Relaxed crystal structures

Mg2Al2O5 (Ima2), relaxed in r2SCAN+rVV10:
{"group": "Ima2", "cell": {"a": 13.132, "b": 5.141, "c": 5.118}, "sites": [["Mg", "8c", 0.1106, 0.0234, 0], ["Al", "4a", 0, 0, 0.4566], ["Al", "4b", 0.25, 0.5545, 0.0194], ["O", "4b", 0.25, 0.6264, 0.3686], ["O", "8c", 0.0305, 0.7474, 0.201], ["O", "8c", 0.1418, 0.1078, 0.4129]]}

Sr2Sc2O5 (Ima2), relaxed in r2SCAN+rVV10:
{"group": "Ima2", "cell": {"a": 15.637, "b": 5.932, "c": 5.724}, "sites": [["Sr", "8c", 0.1063, 0.0247, 0], ["Sc", "4a", 0, 0, 0.4912], ["Sc", "4b", 0.25, 0.5688, 0.0377], ["O", "4b", 0.25, 0.627, 0.3848], ["O", "8c", 0.0125, 0.7461, 0.2427], ["O", "8c", 0.1386, 0.0652, 0.4674]]}
